Relaxed structures: P42/nmc Zn3P2(100) on F-43m BP(110)

1 cell of Zn3P2(100) on 6 of BP(110), with [010] along [1-1-1]; the film is strained by −1.9% and −1.9% in the plane and +1.3% along its normal. The learned potential PET-MAD placed the film on the substrate, for up to three pairs of terminations. DFT then relaxed up to 6 Å on each side of the interface, with the rest of the substrate held and the rest of the film rigid, and the same atoms of each slab alone.

The interface (84 B, 132 P and 72 Zn atoms), relaxed in r2SCAN+rVV10:
288
Lattice="6.4021 4.527 0 -6.4021 9.0539 0 0 0 60.48" pbc="T T F"
P 0.001 1.087 6.812
P -3.201 5.614 6.812
P 0.001 5.614 6.812
P 3.201 5.614 6.812
P -3.201 10.141 6.812
P 0.001 10.141 6.812
B 1.602 2.029 7.283
B -1.599 6.556 7.283
B 1.602 6.556 7.283
B 4.803 6.556 7.283
B -1.6 11.083 7.283
B 1.602 11.083 7.283
B 0 0.004 8.531
B -3.201 4.531 8.531
B 0 4.531 8.531
B 3.201 4.531 8.531
B -3.201 9.058 8.531
B 0 9.058 8.531
P -1.6 3.427 8.553
P 1.601 3.427 8.553
P 4.802 3.427 8.553
P -4.801 7.954 8.553
P -1.6 7.954 8.553
P 1.601 7.954 8.553
P 0.001 1.128 10.151
B -1.6 2.262 10.164
B 1.602 2.262 10.164
P -3.2 5.655 10.151
P 0.001 5.655 10.151
P 3.202 5.655 10.151
B -4.801 6.789 10.164
B -1.599 6.789 10.164
B 1.601 6.789 10.164
P -3.2 10.182 10.151
P 0.001 10.182 10.151
B -1.599 11.316 10.164
B 0 0 11.757
P -1.601 3.395 11.757
P 1.6 3.395 11.757
P 4.802 3.395 11.757
B -3.201 4.527 11.757
B 0 4.527 11.757
B 3.201 4.527 11.757
P -4.802 7.922 11.757
P -1.601 7.922 11.757
P 1.6 7.922 11.757
B -3.201 9.054 11.757
B 0 9.054 11.757
P 0 1.132 13.358
B -1.6 2.264 13.358
B 1.6 2.264 13.358
P -3.201 5.659 13.358
P 0 5.659 13.358
P 3.201 5.659 13.358
B -4.802 6.79 13.358
B -1.6 6.79 13.358
B 1.601 6.79 13.358
P -3.201 10.186 13.358
P 0 10.186 13.358
B -1.6 11.317 13.358
B 0 0 14.958
P -1.601 3.395 14.958
P 1.6 3.395 14.958
P 4.802 3.395 14.958
B -3.201 4.527 14.958
B 0 4.527 14.958
B 3.201 4.527 14.958
P -4.802 7.922 14.958
P -1.601 7.922 14.958
P 1.6 7.922 14.958
B -3.201 9.054 14.958
B 0 9.054 14.958
P 0 1.132 16.559
B -1.6 2.264 16.559
B 1.6 2.264 16.559
P -3.201 5.659 16.559
P 0 5.659 16.559
P 3.201 5.659 16.559
B -4.802 6.79 16.559
B -1.6 6.79 16.559
B 1.601 6.79 16.559
P -3.201 10.186 16.559
P 0 10.186 16.559
B -1.6 11.317 16.559
B 0 0 18.159
P -1.601 3.395 18.159
P 1.6 3.395 18.159
P 4.802 3.395 18.159
B -3.201 4.527 18.159
B 0 4.527 18.159
B 3.201 4.527 18.159
P -4.802 7.922 18.159
P -1.601 7.922 18.159
P 1.6 7.922 18.159
B -3.201 9.054 18.159
B 0 9.054 18.159
P 0 1.132 19.76
B -1.6 2.264 19.76
B 1.6 2.264 19.76
P -3.201 5.659 19.76
P 0 5.659 19.76
P 3.201 5.659 19.76
B -4.802 6.79 19.76
B -1.6 6.79 19.76
B 1.601 6.79 19.76
P -3.201 10.186 19.76
P 0 10.186 19.76
B -1.6 11.317 19.76
B 0 0 21.36
P -1.601 3.395 21.36
P 1.6 3.395 21.36
P 4.802 3.395 21.36
B -3.201 4.527 21.36
B 0 4.527 21.36
B 3.201 4.527 21.36
P -4.802 7.922 21.36
P -1.601 7.922 21.36
P 1.6 7.922 21.36
B -3.201 9.054 21.36
B 0 9.054 21.36
B 1.602 2.266 22.94
P -0.002 5.661 22.945
P 0.002 1.133 22.961
P -3.202 5.663 22.967
P 3.201 5.66 22.973
B -1.599 6.789 22.957
B 1.6 6.792 22.959
B 4.799 6.792 22.974
P -3.205 10.184 22.954
P -0.007 10.187 22.966
B -1.607 11.318 22.962
B 1.596 11.316 22.977
P 1.593 3.398 24.523
B -0.004 4.54 24.526
B -3.192 9.033 24.544
P -1.601 3.406 24.583
P 4.792 3.399 24.565
B 3.195 4.539 24.586
P -4.798 7.912 24.606
P -1.605 7.902 24.576
P 1.601 7.923 24.569
B -0.003 9.043 24.561
B 3.193 9.05 24.56
B -0.01 13.566 24.557
B 1.593 2.235 26.068
P 0.008 5.654 26.127
B 1.593 6.79 26.148
P -3.202 10.219 26.122
P -0.017 1.151 26.157
P -3.2 5.624 26.223
P 3.198 5.676 26.221
B -1.602 6.755 26.174
B 4.785 6.806 26.206
P -0.011 10.208 26.182
B -1.601 11.321 26.155
B 1.604 11.289 26.237
B -0.026 8.806 27.446
B -3.185 8.867 27.431
B -0.016 13.387 27.504
P 1.608 3.349 27.608
B 0.082 4.548 27.649
B 3.178 8.773 27.594
B 3.158 4.489 27.759
P -1.638 12.402 27.825
P -1.48 3.461 27.86
P 1.534 7.826 27.929
P -1.623 7.871 27.898
P -4.787 7.965 27.949
Zn 0.496 5.783 29.265
P -0.809 2.541 29.738
P 2.709 4.828 29.697
Zn 1.532 2.706 29.85
Zn -1.919 11.44 30.037
Zn 4.864 5.063 30.426
Zn -4.87 8.543 30.402
P -3.56 10.262 31.139
P 2.412 8.751 31.203
P -0.541 6.136 31.297
Zn 2.482 6.423 31.44
P -0.368 12.432 31.443
Zn -1.654 3.748 31.545
Zn -2.784 6.247 31.766
Zn 0.148 8.228 31.902
Zn 1.829 2.745 32.789
Zn 5.15 4.923 33.169
P -0.498 2.665 33.343
P 2.723 4.926 33.303
Zn 0.23 5.2 33.34
Zn -2.942 9.515 33.448
P -3.75 7.328 33.52
Zn 1.957 9.429 33.465
P -0.622 9.548 33.561
Zn 0.331 11.655 33.621
Zn 0.436 1.444 35.405
Zn -1.432 3.579 35.408
Zn 3.609 3.673 35.409
P -0.487 6.054 35.406
Zn 2.167 6.111 35.411
Zn -2.806 6.335 35.41
Zn -0.008 8.34 35.412
P 2.659 8.39 35.414
P -3.678 10.614 35.408
P -0.51 12.938 35.406
Zn -2.806 9.339 37.154
Zn 0.359 11.662 37.157
P -0.493 2.681 37.416
P 2.694 4.919 37.421
Zn 0.179 5.101 37.412
P -3.694 7.187 37.452
Zn 2.035 9.294 37.456
P -0.483 9.47 37.452
Zn 1.855 2.726 37.713
Zn 5.017 5.058 37.722
Zn -1.381 3.528 39.459
P -0.447 6.001 39.457
Zn 2.227 6.048 39.463
Zn -2.759 6.279 39.459
Zn 0.058 8.274 39.457
P 2.701 8.338 39.463
Zn -4.615 8.425 39.468
P -3.668 10.512 39.464
Zn -1.386 10.722 39.467
P -0.501 12.836 39.46
Zn 1.856 2.727 41.216
Zn 5.023 5.051 41.207
P -0.496 2.682 41.5
P 2.696 4.921 41.503
Zn 0.181 5.101 41.501
P -3.692 7.184 41.469
Zn 2.039 9.29 41.472
P -0.479 9.463 41.468
Zn -2.8 9.332 41.773
Zn 0.361 11.655 41.765
Zn 0.436 1.444 43.508
Zn -1.432 3.579 43.511
Zn 3.609 3.673 43.512
P -0.487 6.054 43.508
Zn 2.167 6.111 43.514
Zn -2.806 6.335 43.513
Zn -0.008 8.34 43.514
P 2.659 8.39 43.517
P -3.678 10.614 43.511
P -0.51 12.938 43.509
Zn -2.806 9.339 45.257
Zn 0.359 11.662 45.26
P -0.493 2.681 45.519
P 2.694 4.919 45.524
Zn 0.179 5.101 45.515
P -3.694 7.187 45.555
Zn 2.035 9.294 45.559
P -0.483 9.47 45.555
Zn 1.855 2.726 45.816
Zn 5.017 5.058 45.825
Zn -1.381 3.528 47.562
P -0.447 6.001 47.56
Zn 2.227 6.048 47.565
Zn -2.759 6.279 47.562
Zn 0.058 8.274 47.56
P 2.701 8.338 47.566
Zn -4.615 8.425 47.57
P -3.668 10.512 47.567
Zn -1.386 10.722 47.57
P -0.501 12.836 47.563
Zn 1.774 2.839 49.112
Zn 5.014 5.05 49.294
P -0.487 2.68 49.614
P 2.679 4.915 49.619
Zn 0.066 5.265 49.63
P -3.689 7.139 49.557
P -0.45 9.434 49.553
Zn 2.082 9.203 49.723
Zn 0.355 11.647 49.887
Zn -2.786 9.294 50.009
Zn 0.636 1.258 51.215
Zn 3.656 3.391 51.217
Zn -1.46 3.922 51.318
Zn 1.838 6.257 51.324
P -0.602 13.002 51.564
Zn -2.801 6.583 51.706
Zn -0.239 8.402 51.699
P -0.427 5.957 51.825
P 2.763 8.243 51.825
P -3.633 10.495 51.844
Zn 0.39 11.595 53.037
Zn -2.594 9.02 53.404
Zn 1.926 9.419 53.627
P -3.805 7.116 53.728
P -0.394 9.526 53.722

The strained slab of P42/nmc Zn3P2(100) alone (48 P and 72 Zn atoms), relaxed in r2SCAN+rVV10:
120
Lattice="6.4021 4.527 0 -6.4021 9.0539 0 0 0 38.4" pbc="T T F"
P -0.407 2.725 6.897
P 2.595 4.847 6.9
Zn 0.268 4.955 7.098
Zn 4.809 5.323 7.288
Zn 1.8 2.786 7.613
P -0.557 12.902 8.83
Zn -1.407 3.234 8.932
Zn 2.455 5.961 8.937
P -0.576 6.149 8.88
P 2.622 8.416 8.853
P -3.613 10.432 9.097
Zn -2.76 5.935 9.366
Zn 0.351 8.138 9.364
Zn -4.821 8.576 9.435
Zn -1.462 10.954 9.434
Zn 4.992 5.063 10.66
Zn 1.827 2.743 10.766
Zn 0.111 5.175 10.969
Zn 2.124 9.112 11.046
P -0.528 2.709 11.108
P 2.647 4.948 11.108
P -3.717 7.173 11.086
P -0.493 9.457 11.085
Zn -2.833 9.339 11.371
Zn 0.414 11.543 11.56
Zn 0.413 1.428 13.118
Zn -1.455 3.563 13.121
Zn 3.587 3.656 13.121
P -0.51 6.038 13.118
Zn 2.144 6.095 13.124
Zn -2.829 6.319 13.123
Zn -0.031 8.323 13.124
P 2.637 8.373 13.127
P -3.7 10.598 13.12
P -0.532 12.921 13.119
Zn -2.829 9.323 14.867
Zn 0.336 11.646 14.87
P -0.516 2.664 15.129
P 2.672 4.903 15.134
Zn 0.156 5.084 15.125
P -3.717 7.17 15.165
Zn 2.012 9.278 15.169
P -0.505 9.453 15.165
Zn 1.833 2.71 15.425
Zn 4.995 5.041 15.435
Zn -1.404 3.512 17.172
P -0.47 5.985 17.17
Zn 2.204 6.032 17.175
Zn -2.782 6.263 17.172
Zn 0.036 8.258 17.17
P 2.679 8.322 17.176
Zn -4.638 8.408 17.18
P -3.691 10.496 17.177
Zn -1.408 10.705 17.18
P -0.523 12.819 17.173
Zn 1.833 2.711 18.928
Zn 5 5.034 18.92
P -0.519 2.666 19.213
P 2.674 4.904 19.216
Zn 0.158 5.085 19.214
P -3.714 7.167 19.182
Zn 2.016 9.273 19.185
P -0.501 9.447 19.18
Zn -2.823 9.315 19.486
Zn 0.338 11.639 19.478
Zn 0.413 1.428 21.221
Zn -1.455 3.563 21.223
Zn 3.587 3.656 21.224
P -0.51 6.038 21.221
Zn 2.144 6.095 21.227
Zn -2.829 6.319 21.226
Zn -0.031 8.323 21.227
P 2.637 8.373 21.23
P -3.7 10.598 21.223
P -0.532 12.921 21.222
Zn -2.829 9.323 22.97
Zn 0.336 11.646 22.973
P -0.516 2.664 23.232
P 2.672 4.903 23.237
Zn 0.156 5.084 23.228
P -3.717 7.17 23.268
Zn 2.012 9.278 23.272
P -0.505 9.453 23.267
Zn 1.833 2.71 23.528
Zn 4.995 5.041 23.538
Zn -1.404 3.512 25.274
P -0.47 5.985 25.273
Zn 2.204 6.032 25.278
Zn -2.782 6.263 25.275
Zn 0.036 8.258 25.273
P 2.679 8.322 25.279
Zn -4.638 8.408 25.283
P -3.691 10.496 25.279
Zn -1.408 10.705 25.283
P -0.523 12.819 25.276
Zn 1.751 2.822 26.825
Zn 4.991 5.034 27.007
P -0.51 2.663 27.327
P 2.656 4.898 27.332
Zn 0.044 5.248 27.342
P -3.712 7.122 27.269
P -0.472 9.417 27.266
Zn 2.059 9.186 27.436
Zn 0.332 11.631 27.599
Zn -2.809 9.277 27.722
Zn 0.613 1.242 28.927
Zn 3.634 3.374 28.93
Zn -1.483 3.906 29.031
Zn 1.815 6.241 29.037
P -0.624 12.986 29.277
Zn -2.824 6.566 29.418
Zn -0.261 8.386 29.411
P -0.45 5.941 29.538
P 2.74 8.227 29.538
P -3.655 10.479 29.557
Zn 0.367 11.578 30.75
Zn -2.617 9.004 31.117
Zn 1.903 9.403 31.339
P -3.828 7.1 31.441
P -0.417 9.51 31.435
